Relaxed crystal structures

SrSeO3 (P21/m), relaxed in PBE:
{"group": "P2_1/m", "cell": {"a": 4.488, "b": 5.59, "c": 6.743, "beta": 108.33}, "sites": [["Sr", "2e", 0.1533, 0.25, 0.305], ["Se", "2e", 0.4375, 0.25, 0.8417], ["O", "2e", 0.8379, 0.25, 0.8996], ["O", "4f", 0.3283, 0.0117, 0.6704]]}

SrBe3O4 (P-62c), relaxed in PBE:
{"group": "P-62c", "cell": {"a": 4.624, "c": 8.987}, "sites": [["Sr", "2d", "2/3", "1/3", 0.25], ["Be", "2a", 0, 0, 0], ["Be", "4f", "1/3", "2/3", 0.0713], ["O", "6g", 0.3342, 0, 0], ["O", "2c", "1/3", "2/3", 0.25]]}

SrBeSiO4 (P63), relaxed in PBE:
{"group": "P6_3", "cell": {"a": 4.881, "c": 8.402}, "sites": [["Sr", "2a", 0, 0, 0.25], ["Be", "2b", "1/3", "2/3", 0.0712], ["Si", "2b", "1/3", "2/3", 0.4607], ["O", "2b", "1/3", "2/3", 0.2662], ["O", "6c", 0.358, 0.3569, 0.0179]]}

SrSO4 (I41/a), relaxed in PBE:
{"group": "I4_1/a", "origin": 2, "cell": {"a": 5.065, "c": 12.428}, "sites": [["Sr", "4b", 0, 0.25, 0.625], ["S", "4a", 0, 0.25, 0.125], ["O", "16f", 0.0871, 0.0213, 0.1925]]}

SrSO4 (Cmcm), relaxed in PBE:
{"group": "Cmcm", "cell": {"a": 7.38, "b": 6.586, "c": 7.468}, "sites": [["Sr", "4c", 0, 0.6633, 0.25], ["S", "4c", 0, 0.1651, 0.25], ["O", "8g", 0.1635, 0.0309, 0.25], ["O", "8f", 0, 0.3009, 0.0893]]}

SrSO4 (I41/amd), relaxed in PBE:
{"group": "I4_1/amd", "origin": 2, "cell": {"a": 7.392, "c": 6.409}, "sites": [["Sr", "4a", 0, 0.75, 0.125], ["S", "4b", 0, 0.25, 0.375], ["O", "16h", 0, 0.0877, 0.2353]]}

SrS2O7 (C2/c), relaxed in PBE:
{"group": "C2/c", "cell": {"a": 7.786, "b": 12.716, "c": 7.028, "beta": 88.06}, "sites": [["Sr", "4e", 0, 0.1005, 0.25], ["S", "8f", 0.1828, 0.1638, 0.7521], ["O", "4e", 0, 0.7673, 0.25], ["O", "8f", 0.1595, 0.0782, 0.6131], ["O", "8f", 0.3094, 0.2421, 0.6946], ["O", "8f", 0.1959, 0.1249, 0.9464]]}

SrSO4 (P21/m), relaxed in PBE:
{"group": "P2_1/m", "cell": {"a": 4.737, "b": 5.262, "c": 7.041, "beta": 92.37}, "sites": [["Sr", "2e", 0.7027, 0.25, 0.8052], ["S", "2e", 0.8614, 0.25, 0.2659], ["O", "2e", 0.1762, 0.25, 0.2648], ["O", "2e", 0.7573, 0.25, 0.4596], ["O", "4f", 0.7578, 0.0185, 0.1562]]}
